Tetragonal FrNa2AsTe4 from first principles

FrNa2AsTe4 was built from FrNa2AsS4 (I-42m; itself a constructed crystal) by replacing S by Te.

Structure relaxed by r2SCAN in our DFT code. Also run on that structure: the hybrid HSE06 (our DFT code). Relaxed separately: PBEsol (our DFT code) and the machine-learned potential PET-MAD-S 1.6.

Computing times, on virtual CPUs of a shared AMD EPYC server
Method | k-points | One run
r2SCAN (our DFT code) | 5×5×5 | 82 s on 1 CPU
PBEsol (our DFT code) | 5×5×5 | 71 s on 1 CPU
r2SCAN+D3(BJ) (our DFT code) | 5×5×5 | 47 s on 1 CPU
TASK (VASP) | 5×5×5 | not given
M06-SX (VASP) | 3×3×3 | not given
HSE06 (our DFT code) | 3×3×3 | 55 s on 2 CPUs
PET-MAD-S 1.6 | n/a | under 1 s on 1 CPU
One run is the wall time to compute the 8-atom cell from scratch, at fixed geometry with those k-points, plus any analysis of its bands, orbitals and charges, which differs between methods.

Spin-orbit coupling is left out of the properties listed below, though the crystal holds Te.

The crystal is tetragonal (I-42m). Its primitive cell in POSCAR format:
FrNa2AsTe4
1.0
-4.1002 -4.8464 -4.1002
4.1002 -4.8464 4.1002
-4.1002 4.8464 4.1002
Na Te As Fr
2 4 1 1
Direct
0.75 0.25 0.5
0.25 0.75 0.5
0.535 0.535 0.3668
0.465 0.8319 0
0.1681 0.1681 0.6332
0.8319 0.465 0
0.5 0.5 0
0 0 0

Fr has 8 Te at 3.94 to 4.02 Å; Na has 4 Te at 3.16 Å.

Band gap (eV): r2SCAN gives 0.64, HSE06 gives 1.17, PBEsol gives 0.23
Formation energy (eV/atom): r2SCAN gives −0.649, PBEsol gives −0.453
Volume per atom (Å³): r2SCAN gives 40.74, PBEsol gives 38.81, PET-MAD-S 1.6 gives 40.83
Bulk modulus (GPa): PET-MAD-S 1.6 gives 17
Harmonic-mean electron mass (m_e): r2SCAN gives 0.611
Harmonic-mean hole mass (m_e): r2SCAN gives 1.34
Highest TO phonon at Γ (cm⁻¹): r2SCAN gives 230, PBEsol gives 228, PET-MAD-S 1.6 gives 226

In r2SCAN the gap is direct; the valence edge is mainly Te p; the conduction edge is mainly Te p.

At 0 K, r2SCAN finds a vibration that is very soft or unstable.